Relaxed structures: P42/mnm TiO2(110) on I-42d CuBS2(101)

4 cells of TiO2(110) on 3 of CuBS2(101), with [001] along [11-1]; the film is strained by +4.7% and −4.4% in the plane and +0.6% along its normal. The learned potential PET-MAD placed the film on the substrate, for up to three pairs of terminations. DFT then relaxed up to 6 Å on each side of the interface, with the rest of the substrate held and the rest of the film rigid, and the same atoms of each slab alone.

The interface (30 B, 30 Cu, 96 O, 60 S and 48 Ti atoms), relaxed in r2SCAN+rVV10:
264
Lattice="-2.4872 5.1469 0 -12.4358 -5.1469 0 0 0 56" pbc="T T F"
S -11.225 -2 7.377
S -6.25 -2 7.377
S -3.763 3.147 7.377
S -11.457 1.064 8.006
S -6.483 1.064 8.006
S -1.509 1.064 8.006
B -12.168 -0.644 8.194
B -7.193 -0.644 8.194
B -2.219 -0.644 8.194
B -9.972 -2.586 8.682
B -7.485 2.561 8.682
B -2.511 2.561 8.682
S -13.757 -0.995 9.024
S -8.783 -0.995 9.024
S -3.808 -0.995 9.024
Cu -12.499 -4.419 9.752
Cu -10.011 0.728 9.752
Cu -5.037 0.728 9.752
S -10.921 -2.906 10.34
S -8.433 2.241 10.34
S -3.459 2.241 10.34
Cu -12.429 -1.292 10.834
Cu -7.454 -1.292 10.834
Cu -4.967 3.855 10.834
S -11.195 0.425 11.647
S -6.221 0.425 11.647
S -1.247 0.425 11.647
B -9.952 -3.274 11.966
B -7.465 1.873 11.966
B -2.49 1.873 11.966
S -13.942 -1.679 12.501
S -8.968 -1.679 12.501
S -6.481 3.468 12.501
B -9.949 -0.092 13.046
B -4.974 -0.092 13.046
B -2.487 5.055 13.046
S -11.192 -3.779 13.36
S -8.705 1.368 13.36
S -3.731 1.368 13.36
Cu -12.436 -2.064 14.134
Cu -7.462 -2.064 14.134
Cu -4.974 3.083 14.134
S -10.929 -0.477 14.679
S -5.955 -0.477 14.679
S -3.468 4.67 14.679
Cu -9.949 -4.037 15.223
Cu -7.462 1.11 15.223
Cu -2.487 1.11 15.223
S -13.679 -2.323 15.998
S -8.705 -2.323 15.998
S -6.218 2.824 15.998
B -9.949 -0.863 16.312
B -4.974 -0.862 16.312
B -2.487 4.284 16.312
S -11.455 -4.422 16.856
S -8.968 0.725 16.856
S -3.994 0.725 16.856
B -12.436 -2.835 17.401
B -7.462 -2.835 17.401
B -4.974 2.312 17.401
S -11.192 -1.375 17.715
S -6.218 -1.375 17.715
S -3.731 3.772 17.715
Cu -12.436 0.339 18.489
Cu -7.462 0.339 18.489
Cu -2.487 0.339 18.489
S -8.442 -3.22 19.034
S -5.955 1.927 19.034
S -0.981 1.927 19.034
Cu -9.949 -1.633 19.578
Cu -4.974 -1.633 19.578
Cu -2.487 3.514 19.578
S -13.679 0.081 20.353
S -8.705 0.081 20.353
S -3.731 0.081 20.353
B -12.436 -3.606 20.667
B -9.949 1.541 20.667
B -4.974 1.541 20.667
S -11.455 -2.018 21.211
S -6.481 -2.018 21.211
S -3.994 3.128 21.211
B -12.436 -0.431 21.756
B -7.462 -0.431 21.756
B -2.487 -0.431 21.756
S -11.192 1.029 22.07
S -6.218 1.029 22.07
S -1.244 1.029 22.07
Cu -9.949 -2.404 22.844
Cu -7.462 2.743 22.844
Cu -2.487 2.743 22.844
S -13.412 -0.817 23.419
S -8.481 -0.807 23.381
S -3.468 -0.813 23.38
Cu -5.017 0.731 23.941
Cu -12.449 -4.386 23.956
Cu -10.022 0.764 24.006
S -8.717 2.505 24.647
S -3.748 2.459 24.603
S -11.2 -2.663 24.736
B -7.501 -1.23 25.002
B -4.945 3.921 24.985
B -12.447 -1.238 25.089
S -6.548 0.361 25.538
S -1.516 0.354 25.587
S -11.51 0.369 25.683
B -2.624 1.932 26.065
B -7.484 2.017 26.061
B -10.067 -3.185 26.224
S -8.738 -1.726 26.449
S -6.122 3.406 26.412
S -13.741 -1.797 26.466
Cu -4.844 0.059 26.798
Cu -9.676 0.241 26.905
Cu -12.305 -5.063 27.049
S -3.526 1.556 27.656
S -8.24 1.742 27.71
S -10.824 -3.568 27.942
Cu -4.348 3.604 28.075
Cu -12.906 -2.914 28.249
Cu -7.397 -2.007 28.209
O -8.164 -0.954 29.742
O -1.692 1.755 29.736
O -3.307 4.18 29.667
O -9.671 1.603 29.868
O -3.321 -0.393 30.792
O -4.577 2.172 30.843
O -11.812 -4.039 30.938
O -13.089 -1.396 30.903
O -5.626 -1.439 30.867
O -10.772 -0.431 30.897
Ti -8.852 0.322 30.877
Ti -1.419 0.352 30.897
O -6.867 1.136 30.875
Ti -2.47 3.024 30.896
O -9.537 -2.932 31.006
Ti -7.478 -2.173 31.037
Ti -11.301 -2.239 31.191
Ti -12.495 0.414 31.188
Ti -5.079 0.396 31.169
Ti -6.329 2.921 31.165
O -8.228 -0.893 32.33
O -2.043 1.633 32.269
O -9.37 1.654 32.347
O -3.204 4.243 32.269
O -11.323 -2.199 33.03
O -12.531 0.378 33.027
O -5.074 0.379 32.99
O -6.326 2.952 32.989
Ti -2.018 1.71 34.226
Ti -3.208 4.18 34.227
O -12.592 -4.227 34.289
O -8.735 -2.741 34.295
O -13.875 -1.666 34.271
O -6.377 -1.641 34.295
Ti -8.176 -0.969 34.257
O -10.023 -0.166 34.322
O -2.577 -0.178 34.293
O -7.583 0.92 34.319
Ti -9.435 1.724 34.255
O -3.795 2.407 34.28
Ti -10.868 -3.573 34.369
Ti -11.736 -0.822 34.365
Ti -4.315 -0.841 34.362
Ti -5.865 1.587 34.361
O -11.304 -2.2 35.585
O -12.548 0.374 35.585
O -5.086 0.374 35.585
O -6.33 2.947 35.585
O -8.193 -0.912 36.293
O -9.437 1.662 36.293
O -1.975 1.662 36.293
O -3.219 4.235 36.293
O -11.877 -4.026 37.572
O -9.485 -2.946 37.569
Ti -11.303 -2.199 37.571
Ti -7.572 -2.199 37.571
O -13.121 -1.453 37.572
O -5.659 -1.453 37.572
O -10.729 -0.372 37.569
O -3.268 -0.372 37.569
Ti -12.547 0.375 37.571
Ti -8.815 0.375 37.571
Ti -5.085 0.375 37.571
Ti -1.354 0.375 37.571
O -6.903 1.121 37.572
O -4.511 2.201 37.569
Ti -6.329 2.948 37.571
Ti -2.597 2.948 37.571
O -8.195 -0.913 38.847
O -9.439 1.661 38.847
O -1.978 1.661 38.847
O -3.221 4.234 38.847
O -11.302 -2.199 39.555
O -12.546 0.375 39.555
O -5.084 0.375 39.555
O -6.328 2.948 39.555
O -12.594 -4.232 40.831
Ti -10.681 -3.485 40.833
O -8.768 -2.739 40.834
O -13.838 -1.659 40.831
O -6.377 -1.659 40.831
Ti -11.924 -0.912 40.833
Ti -8.194 -0.912 40.833
Ti -4.463 -0.912 40.833
O -10.012 -0.166 40.834
O -2.55 -0.166 40.834
O -7.62 0.915 40.831
Ti -9.438 1.661 40.833
Ti -5.706 1.661 40.833
Ti -1.977 1.661 40.833
O -3.794 2.408 40.834
Ti -3.22 4.235 40.833
O -11.304 -2.2 42.109
O -12.548 0.374 42.109
O -5.086 0.374 42.109
O -6.33 2.947 42.109
O -8.193 -0.912 42.817
O -9.437 1.662 42.817
O -1.975 1.662 42.817
O -3.219 4.235 42.817
Ti -7.38 -2.116 44.019
Ti -8.624 0.457 44.019
Ti -1.162 0.457 44.019
Ti -2.406 3.031 44.019
O -11.904 -4.008 44.093
O -9.471 -2.929 44.111
O -13.148 -1.434 44.093
O -5.686 -1.434 44.093
O -10.714 -0.356 44.111
O -3.253 -0.356 44.111
O -6.93 1.139 44.093
O -4.497 2.218 44.111
Ti -11.174 -2.173 44.212
Ti -12.417 0.4 44.212
Ti -4.956 0.4 44.212
Ti -6.199 2.974 44.212
O -8.184 -0.909 45.365
O -9.428 1.665 45.365
O -1.967 1.665 45.365
O -3.21 4.238 45.365
O -11.312 -2.2 46.084
O -12.556 0.374 46.084
O -5.094 0.374 46.084
O -6.338 2.947 46.084
Ti -8.208 -0.918 47.187
Ti -9.452 1.656 47.187
Ti -1.99 1.656 47.187
Ti -3.234 4.229 47.187
O -12.651 -4.264 47.514
Ti -10.703 -3.502 47.544
O -8.721 -2.721 47.502
O -13.894 -1.691 47.514
O -6.433 -1.691 47.514
Ti -11.946 -0.928 47.544
Ti -4.485 -0.928 47.544
O -9.965 -0.147 47.502
O -2.503 -0.147 47.502
O -7.676 0.882 47.514
Ti -5.728 1.645 47.544
O -3.747 2.426 47.502
O -11.303 -2.201 48.649
O -12.547 0.372 48.649
O -5.086 0.372 48.649
O -6.329 2.946 48.649

The strained slab of P42/mnm TiO2(110) alone (96 O and 48 Ti atoms), relaxed in r2SCAN+rVV10:
144
Lattice="-2.4872 5.1469 0 -12.4358 -5.1469 0 0 0 32" pbc="T T F"
O -8.19 -0.9 6.555
O -9.442 1.673 6.555
O -1.981 1.673 6.555
O -3.216 4.247 6.555
O -11.82 -3.992 7.689
O -9.541 -2.959 7.692
Ti -7.533 -2.167 7.656
O -13.071 -1.414 7.68
O -5.61 -1.414 7.681
O -10.783 -0.392 7.675
O -3.321 -0.392 7.675
Ti -8.881 0.356 7.665
Ti -1.419 0.356 7.665
O -6.845 1.155 7.69
O -4.566 2.188 7.693
Ti -2.558 2.979 7.656
Ti -11.313 -2.205 8.002
Ti -12.55 0.4 8.002
Ti -5.089 0.4 8.003
Ti -6.339 2.942 8.003
O -8.21 -0.893 9.118
O -9.428 1.66 9.117
O -1.967 1.661 9.117
O -3.235 4.255 9.118
O -11.309 -2.189 9.833
O -12.548 0.385 9.833
O -5.086 0.385 9.833
O -6.335 2.958 9.834
Ti -8.178 -0.967 10.995
Ti -9.462 1.736 10.996
Ti -2 1.735 10.996
Ti -3.202 4.181 10.995
O -12.572 -4.217 11.118
O -8.751 -2.734 11.092
O -13.861 -1.643 11.091
O -6.401 -1.643 11.091
O -10.042 -0.162 11.117
O -2.579 -0.162 11.117
O -7.598 0.93 11.118
O -3.775 2.413 11.092
Ti -10.873 -3.566 11.183
Ti -11.74 -0.814 11.181
Ti -4.277 -0.814 11.182
Ti -5.9 1.58 11.183
O -11.307 -2.189 12.388
O -12.55 0.384 12.388
O -5.089 0.384 12.388
O -6.332 2.958 12.388
O -8.195 -0.901 13.097
O -9.439 1.672 13.097
O -1.978 1.672 13.097
O -3.221 4.245 13.097
O -11.879 -4.016 14.375
O -9.488 -2.935 14.373
Ti -11.306 -2.188 14.374
Ti -7.574 -2.188 14.374
O -13.123 -1.442 14.375
O -5.661 -1.442 14.375
O -10.731 -0.362 14.373
O -3.27 -0.362 14.373
Ti -12.549 0.385 14.374
Ti -8.818 0.385 14.374
Ti -5.088 0.385 14.374
Ti -1.356 0.385 14.374
O -6.905 1.131 14.375
O -4.513 2.212 14.373
Ti -6.331 2.958 14.374
Ti -2.6 2.959 14.374
O -8.198 -0.902 15.65
O -9.441 1.671 15.65
O -1.98 1.671 15.65
O -3.224 4.245 15.65
O -11.304 -2.188 16.359
O -12.548 0.385 16.359
O -5.086 0.385 16.359
O -6.33 2.959 16.359
O -12.597 -4.222 17.634
Ti -10.683 -3.475 17.636
O -8.77 -2.729 17.637
O -13.84 -1.648 17.634
O -6.379 -1.648 17.634
Ti -11.927 -0.901 17.636
Ti -8.197 -0.902 17.636
Ti -4.465 -0.902 17.636
O -10.014 -0.155 17.637
O -2.553 -0.155 17.637
O -7.622 0.925 17.634
Ti -9.44 1.672 17.636
Ti -5.709 1.672 17.636
Ti -1.979 1.672 17.636
O -3.796 2.418 17.637
Ti -3.223 4.245 17.636
O -11.307 -2.189 18.912
O -12.55 0.384 18.912
O -5.089 0.384 18.912
O -6.332 2.958 18.912
O -8.195 -0.901 19.621
O -9.439 1.672 19.621
O -1.978 1.672 19.621
O -3.221 4.245 19.621
Ti -7.383 -2.106 20.822
Ti -8.626 0.468 20.822
Ti -1.165 0.468 20.822
Ti -2.408 3.041 20.822
O -11.907 -3.997 20.897
O -9.473 -2.919 20.915
O -13.15 -1.424 20.897
O -5.689 -1.424 20.897
O -10.717 -0.345 20.915
O -3.255 -0.345 20.915
O -6.932 1.15 20.897
O -4.499 2.228 20.915
Ti -11.176 -2.163 21.015
Ti -12.42 0.411 21.015
Ti -4.958 0.411 21.015
Ti -6.202 2.984 21.015
O -8.187 -0.898 22.169
O -9.431 1.675 22.169
O -1.969 1.675 22.169
O -3.213 4.249 22.169
O -11.314 -2.189 22.888
O -12.558 0.384 22.888
O -5.097 0.384 22.888
O -6.34 2.958 22.888
Ti -8.21 -0.907 23.991
Ti -9.454 1.666 23.991
Ti -1.992 1.666 23.991
Ti -3.236 4.24 23.991
O -12.653 -4.254 24.317
Ti -10.705 -3.491 24.347
O -8.724 -2.71 24.305
O -13.897 -1.681 24.317
O -6.435 -1.681 24.317
Ti -11.949 -0.918 24.347
Ti -4.487 -0.918 24.347
O -9.967 -0.137 24.305
O -2.506 -0.137 24.305
O -7.679 0.893 24.317
Ti -5.731 1.656 24.347
O -3.749 2.437 24.305
O -11.306 -2.191 25.453
O -12.549 0.383 25.453
O -5.088 0.383 25.453
O -6.332 2.956 25.453

The interface (30 B, 30 Cu, 96 O, 60 S and 48 Ti atoms), relaxed in r2SCAN+rVV10:
264
Lattice="-2.4872 5.1469 0 -12.4358 -5.1469 0 0 0 56" pbc="T T F"
S -13.084 -0.059 7.416
S -8.109 -0.059 7.416
S -3.135 -0.059 7.416
Cu -9.862 -1.193 7.566
Cu -4.887 -1.193 7.566
Cu -2.4 3.954 7.566
Cu -12.195 -3.938 8.387
Cu -9.708 1.209 8.387
Cu -4.734 1.209 8.387
S -11.245 -2.009 8.936
S -6.271 -2.009 8.936
S -3.783 3.138 8.936
B -12.481 -0.499 9.182
B -7.507 -0.499 9.182
B -2.533 -0.499 9.182
S -11.454 1.075 9.753
S -6.479 1.075 9.753
S -1.505 1.075 9.753
B -9.939 -2.486 10.314
B -7.451 2.661 10.314
B -2.477 2.661 10.314
S -13.689 -1.021 10.624
S -8.715 -1.021 10.624
S -3.74 -1.021 10.624
Cu -12.448 -4.452 11.396
Cu -9.961 0.695 11.396
Cu -4.987 0.695 11.396
S -10.921 -2.882 11.94
S -8.434 2.265 11.94
S -3.46 2.265 11.94
Cu -12.436 -1.294 12.484
Cu -7.462 -1.294 12.484
Cu -4.974 3.853 12.484
S -11.192 0.421 13.258
S -6.218 0.42 13.258
S -1.244 0.42 13.258
B -9.949 -3.266 13.572
B -7.462 1.881 13.572
B -2.487 1.881 13.572
S -13.942 -1.679 14.117
S -8.968 -1.679 14.117
S -6.481 3.468 14.117
B -9.949 -0.092 14.661
B -4.974 -0.092 14.661
B -2.487 5.055 14.661
S -11.192 -3.779 14.975
S -8.705 1.368 14.975
S -3.731 1.368 14.975
Cu -12.436 -2.064 15.75
Cu -7.462 -2.064 15.75
Cu -4.974 3.083 15.75
S -10.929 -0.477 16.294
S -5.955 -0.477 16.294
S -3.468 4.67 16.294
Cu -9.949 -4.037 16.839
Cu -7.462 1.11 16.839
Cu -2.487 1.11 16.839
S -13.679 -2.323 17.613
S -8.705 -2.323 17.613
S -6.218 2.824 17.613
B -9.949 -0.863 17.927
B -4.974 -0.862 17.927
B -2.487 4.284 17.927
S -11.455 -4.422 18.472
S -8.968 0.725 18.472
S -3.994 0.725 18.472
B -12.436 -2.835 19.016
B -7.462 -2.835 19.016
B -4.974 2.312 19.016
S -11.192 -1.375 19.33
S -6.218 -1.375 19.33
S -3.731 3.772 19.33
Cu -12.436 0.339 20.105
Cu -7.462 0.339 20.105
Cu -2.487 0.339 20.105
S -8.442 -3.22 20.649
S -5.955 1.927 20.649
S -0.981 1.927 20.649
Cu -9.949 -1.633 21.194
Cu -4.974 -1.633 21.194
Cu -2.487 3.514 21.194
S -13.679 0.081 21.968
S -8.705 0.081 21.968
S -3.731 0.081 21.968
B -12.436 -3.606 22.282
B -9.949 1.541 22.282
B -4.974 1.541 22.282
S -11.455 -2.018 22.827
S -6.481 -2.018 22.827
S -3.994 3.128 22.827
B -7.436 -0.398 23.337
B -12.469 -0.445 23.382
B -2.508 -0.433 23.395
S -11.208 1.017 23.67
S -6.178 1.028 23.715
S -1.288 1.047 23.677
Cu -9.945 -2.422 24.484
Cu -7.431 2.757 24.484
Cu -2.607 2.709 24.614
S -8.415 -0.78 24.906
S -13.467 -0.834 24.998
S -3.449 -0.793 25.06
Cu -12.582 -4.481 25.548
Cu -9.96 0.727 25.503
Cu -4.899 0.854 25.687
S -11.345 -2.769 26.176
S -8.794 2.46 26.249
B -12.427 -1.156 26.604
B -7.478 -1.109 26.55
S -3.702 2.544 26.604
B -9.694 -3.107 26.843
B -4.957 4.019 26.815
S -11.423 0.379 27.181
B -7.266 2.102 27.154
S -6.52 0.408 27.306
S -1.49 0.429 27.304
S -8.884 -1.694 27.628
S -6.404 3.479 28.018
S -13.433 -1.623 28.129
B -2.29 2.07 28.079
O -2.7 1.931 29.452
O -3.959 4.494 29.744
O -10.127 1.978 29.837
O -8.838 -0.555 29.89
O -12.613 -3.722 30.83
O -10.316 -2.679 30.794
O -6.187 -1.134 30.826
O -11.625 -0.103 30.806
Ti -3.385 3.201 30.841
Ti -8.504 -1.996 30.922
O -3.939 -0.038 30.891
Ti -1.98 0.614 30.924
Ti -9.313 0.809 30.938
O -7.494 1.475 30.852
O -5.175 2.439 30.871
O -13.899 -1.162 30.999
Ti -12.101 -1.875 31.084
Ti -4.453 -1.825 31.079
Ti -13.322 0.629 31.15
Ti -5.778 0.639 31.145
O -2.682 1.944 32.227
O -3.934 4.518 32.248
O -7.679 -3.164 32.34
O -8.916 -0.612 32.35
O -11.985 -1.887 32.949
O -6.988 3.263 32.945
O -13.238 0.695 32.974
O -5.795 0.662 32.97
Ti -2.573 1.959 34.144
Ti -8.761 -0.6 34.206
O -0.865 1.218 34.228
Ti -10.002 1.978 34.215
O -4.518 2.724 34.246
O -2.11 3.796 34.236
Ti -11.199 -3.097 34.318
O -9.489 -2.419 34.297
O -7.046 -1.344 34.28
Ti -12.433 -0.531 34.317
Ti -5.008 -0.549 34.318
O -10.732 0.156 34.295
O -3.277 0.155 34.261
O -8.289 1.237 34.265
Ti -6.26 2.032 34.308
Ti -3.801 4.536 34.256
O -11.999 -1.896 35.542
O -13.243 0.678 35.542
O -5.782 0.678 35.542
O -7.025 3.251 35.542
O -8.888 -0.608 36.251
O -10.132 1.966 36.251
O -2.67 1.966 36.251
O -3.914 4.539 36.251
O -12.572 -3.722 37.529
O -10.181 -2.642 37.526
Ti -11.999 -1.895 37.528
Ti -8.267 -1.895 37.528
O -13.816 -1.149 37.529
O -6.354 -1.149 37.529
O -11.424 -0.068 37.526
O -3.963 -0.068 37.526
Ti -13.242 0.679 37.528
Ti -9.51 0.679 37.528
Ti -5.781 0.678 37.528
Ti -2.049 0.679 37.528
O -7.598 1.425 37.529
O -5.206 2.505 37.526
Ti -7.024 3.252 37.528
Ti -3.292 3.252 37.528
O -8.891 -0.609 38.804
O -10.134 1.964 38.804
O -2.673 1.964 38.804
O -3.916 4.538 38.804
O -11.997 -1.895 39.513
O -13.241 0.679 39.513
O -5.779 0.679 39.513
O -7.023 3.252 39.513
Ti -11.376 -3.182 40.79
O -9.463 -2.435 40.791
O -7.072 -1.355 40.788
Ti -12.619 -0.608 40.79
Ti -8.89 -0.608 40.79
Ti -5.158 -0.608 40.79
O -10.707 0.138 40.791
O -3.245 0.138 40.791
O -8.315 1.218 40.788
O -0.854 1.219 40.788
Ti -10.133 1.965 40.79
Ti -6.401 1.965 40.79
Ti -2.672 1.965 40.79
O -4.489 2.712 40.791
O -2.097 3.792 40.788
Ti -3.915 4.539 40.79
O -11.999 -1.896 42.066
O -13.243 0.678 42.066
O -5.782 0.678 42.066
O -7.025 3.251 42.066
O -8.888 -0.608 42.775
O -10.132 1.966 42.775
O -2.67 1.966 42.775
O -3.914 4.539 42.775
Ti -8.075 -1.812 43.976
Ti -9.319 0.761 43.976
Ti -1.857 0.761 43.976
Ti -3.101 3.335 43.976
O -12.599 -3.704 44.051
O -10.166 -2.625 44.069
O -13.843 -1.13 44.051
O -6.381 -1.13 44.051
O -11.41 -0.052 44.069
O -3.948 -0.052 44.069
O -7.625 1.443 44.051
O -5.192 2.522 44.069
Ti -11.869 -1.869 44.169
Ti -13.112 0.704 44.169
Ti -5.651 0.704 44.169
Ti -6.894 3.278 44.169
O -8.88 -0.605 45.322
O -10.123 1.969 45.322
O -2.662 1.969 45.322
O -3.905 4.542 45.322
O -12.007 -1.896 46.041
O -13.251 0.677 46.041
O -5.789 0.677 46.041
O -7.033 3.251 46.041
Ti -8.903 -0.614 47.144
Ti -10.147 1.96 47.144
Ti -2.685 1.96 47.144
Ti -3.929 4.533 47.144
Ti -11.398 -3.198 47.501
O -9.416 -2.417 47.459
O -7.128 -1.387 47.471
Ti -12.641 -0.624 47.501
Ti -5.18 -0.624 47.501
O -10.66 0.157 47.459
O -3.198 0.157 47.459
O -8.371 1.186 47.471
O -0.91 1.186 47.471
Ti -6.423 1.949 47.501
O -4.442 2.73 47.459
O -2.154 3.76 47.471
O -11.999 -1.897 48.606
O -13.242 0.676 48.606
O -5.781 0.676 48.606
O -7.024 3.25 48.606
